Relaxed structures: P63/mmc Mg(0001) on Pm-3m YPt3(111)

13 cells of Mg(0001) on 4 of YPt3(111), with [2-750] along [10-1]; the film is strained by +2.1% and +2.1% in the plane and −0.9% along its normal. The learned potential PET-MAD placed the film on the substrate, for up to three pairs of terminations. DFT then relaxed up to 6 Å on each side of the interface, with the rest of the substrate held and the rest of the film rigid, and the same atoms of each slab alone.

The interface (Mg65Pt60Y20), relaxed in r2SCAN+rVV10:
145
Lattice="11.5632 0 0 -5.7816 10.014 0 0 0 35.84" pbc="T T F"
Y -0.003 3.342 6.765
Y 5.779 3.342 6.765
Y -2.893 8.349 6.765
Y 2.888 8.349 6.765
Pt 1.435 0.833 6.992
Pt 4.347 0.832 6.992
Pt 7.217 0.833 6.992
Pt 10.129 0.832 6.992
Pt 2.889 3.358 6.993
Pt 8.671 3.358 6.993
Pt -1.456 5.84 6.992
Pt 1.456 5.839 6.992
Pt 4.326 5.84 6.992
Pt 7.238 5.839 6.992
Pt -0.002 8.365 6.993
Pt 5.78 8.365 6.993
Y 0 0.002 9.305
Y 5.782 0.002 9.305
Pt -1.427 2.518 9.297
Pt 1.426 2.517 9.297
Pt 4.354 2.518 9.297
Pt 7.207 2.517 9.297
Y -2.89 5.009 9.305
Pt 0 4.988 9.297
Y 2.891 5.009 9.305
Pt 5.781 4.988 9.297
Pt -4.318 7.525 9.297
Pt -1.465 7.524 9.297
Pt 1.463 7.525 9.297
Pt 4.317 7.524 9.297
Pt -2.891 9.995 9.297
Pt 2.89 9.995 9.297
Pt 0 1.669 11.647
Y 2.891 1.669 11.647
Pt 5.782 1.669 11.647
Y 8.672 1.669 11.647
Pt -1.445 4.173 11.647
Pt 1.445 4.173 11.647
Pt 4.336 4.173 11.647
Pt 7.227 4.173 11.647
Pt -2.891 6.676 11.647
Y 0 6.676 11.647
Pt 2.891 6.676 11.647
Y 5.782 6.676 11.647
Pt -4.336 9.18 11.647
Pt -1.445 9.18 11.647
Pt 1.445 9.18 11.647
Pt 4.336 9.18 11.647
Pt 1.453 0.846 13.992
Pt 4.304 0.824 13.976
Pt 7.252 0.839 14.002
Pt 10.098 0.857 14.002
Pt 2.865 3.329 13.976
Pt 8.656 3.311 14.003
Pt 4.352 5.829 13.975
Pt 7.212 5.844 13.99
Pt -1.44 5.873 13.978
Pt 1.448 5.865 13.974
Pt -0.001 8.33 13.992
Pt 5.801 8.322 13.979
Y 5.777 3.306 14.061
Y -0.029 3.355 14.06
Y -2.893 8.344 14.132
Y 2.916 8.359 14.06
Y 5.761 0.02 16.189
Y -2.866 5.011 16.19
Y 2.89 5.008 16.23
Y 5.766 9.993 16.19
Pt 4.167 2.43 16.382
Pt 1.38 2.518 16.421
Pt 5.801 4.954 16.419
Pt 0.021 5.184 16.381
Pt 4.471 7.411 16.384
Pt 1.481 7.553 16.422
Pt 2.823 0.026 16.644
Pt 8.685 0.057 16.587
Pt 7.255 2.464 16.595
Pt 10.056 2.492 16.582
Pt 7.227 7.444 16.644
Pt -1.395 7.549 16.65
Mg 5.432 3.153 18.467
Mg -0.006 3.724 18.467
Mg 3.215 8.145 18.472
Mg 2.566 1.881 18.626
Mg 5.742 6.299 18.623
Mg 0.333 6.843 18.629
Mg 7.304 0.61 18.837
Mg 10.264 1.018 18.836
Mg 8.429 3.377 18.836
Mg -2.696 6.635 18.832
Mg -4.489 9.023 18.835
Mg -1.523 9.379 18.834
Mg 2.866 5.01 19.274
Mg 5.533 0.939 21.309
Mg 0.279 2.393 21.304
Mg 6.464 4.056 21.309
Mg -1.966 4.75 21.307
Mg 1.924 8.575 21.306
Mg 5.079 9.333 21.297
Mg 2.472 0.131 21.407
Mg 8.667 1.672 21.443
Mg 3.378 3.161 21.449
Mg 4.233 6.364 21.45
Mg 7.317 7.091 21.411
Mg -1.139 7.808 21.41
Mg 1.035 5.501 21.456
Mg 7.328 0.381 23.927
Mg 10.441 1.151 23.927
Mg 1.991 1.921 23.927
Mg 5.104 2.692 23.927
Mg 8.217 3.462 23.927
Mg -0.233 4.232 23.927
Mg 2.88 5.003 23.927
Mg 5.994 5.773 23.927
Mg -2.457 6.543 23.927
Mg 0.657 7.313 23.927
Mg 3.77 8.084 23.927
Mg -4.68 8.854 23.927
Mg -1.567 9.624 23.927
Mg 2.437 0.119 26.517
Mg 5.55 0.889 26.517
Mg 8.663 1.659 26.517
Mg 0.213 2.429 26.517
Mg 3.326 3.2 26.517
Mg 6.439 3.97 26.517
Mg -2.011 4.74 26.517
Mg 1.103 5.511 26.517
Mg 4.216 6.281 26.517
Mg 7.329 7.051 26.517
Mg -1.121 7.822 26.517
Mg 1.992 8.592 26.517
Mg 5.105 9.362 26.517
Mg 7.329 0.379 29.108
Mg 10.442 1.15 29.108
Mg 1.992 1.92 29.108
Mg 5.105 2.69 29.108
Mg 8.219 3.461 29.108
Mg -0.232 4.231 29.108
Mg 2.882 5.001 29.108
Mg 5.995 5.771 29.108
Mg -2.455 6.542 29.108
Mg 0.658 7.312 29.108
Mg 3.771 8.082 29.108
Mg -4.679 8.853 29.108
Mg -1.566 9.623 29.108

The strained slab of P63/mmc Mg(0001) alone (Mg65), relaxed in r2SCAN+rVV10:
65
Lattice="11.5632 0 0 -5.7816 10.014 0 0 0 24" pbc="T T F"
Mg 7.326 0.381 6.83
Mg 10.441 1.151 6.83
Mg 1.99 1.921 6.833
Mg 5.105 2.691 6.832
Mg 8.217 3.463 6.83
Mg -0.235 4.231 6.832
Mg 2.879 5.002 6.836
Mg 5.993 5.773 6.833
Mg -2.457 6.543 6.833
Mg 0.655 7.314 6.833
Mg 3.769 8.086 6.833
Mg -4.681 8.854 6.833
Mg -1.568 9.624 6.833
Mg 2.437 0.126 9.42
Mg 5.549 0.895 9.42
Mg 8.662 1.666 9.417
Mg 0.212 2.437 9.42
Mg 3.325 3.208 9.419
Mg 6.439 3.977 9.42
Mg -2.012 4.748 9.42
Mg 1.104 5.518 9.418
Mg 4.215 6.287 9.419
Mg 7.328 7.059 9.42
Mg -1.122 7.828 9.42
Mg 1.991 8.6 9.42
Mg 5.105 9.37 9.42
Mg 7.329 0.381 11.988
Mg 10.442 1.151 11.988
Mg 1.992 1.922 11.988
Mg 5.105 2.692 11.988
Mg 8.219 3.462 11.988
Mg -0.231 4.233 11.988
Mg 2.882 5.003 11.988
Mg 5.995 5.773 11.988
Mg -2.455 6.544 11.988
Mg 0.658 7.314 11.988
Mg 3.771 8.084 11.988
Mg -4.679 8.855 11.988
Mg -1.566 9.625 11.988
Mg 2.438 0.119 14.579
Mg 5.551 0.889 14.579
Mg 8.664 1.66 14.579
Mg 0.214 2.43 14.579
Mg 3.328 3.2 14.579
Mg 6.441 3.971 14.579
Mg -2.009 4.741 14.579
Mg 1.104 5.511 14.579
Mg 4.217 6.282 14.579
Mg 7.33 7.052 14.579
Mg -1.12 7.822 14.579
Mg 1.993 8.592 14.579
Mg 5.106 9.363 14.579
Mg 7.33 0.38 17.17
Mg 10.444 1.15 17.17
Mg 1.994 1.921 17.17
Mg 5.107 2.691 17.17
Mg 8.22 3.461 17.17
Mg -0.23 4.231 17.17
Mg 2.883 5.002 17.17
Mg 5.996 5.772 17.17
Mg -2.454 6.542 17.17
Mg 0.659 7.313 17.17
Mg 3.772 8.083 17.17
Mg -4.678 8.853 17.17
Mg -1.565 9.624 17.17
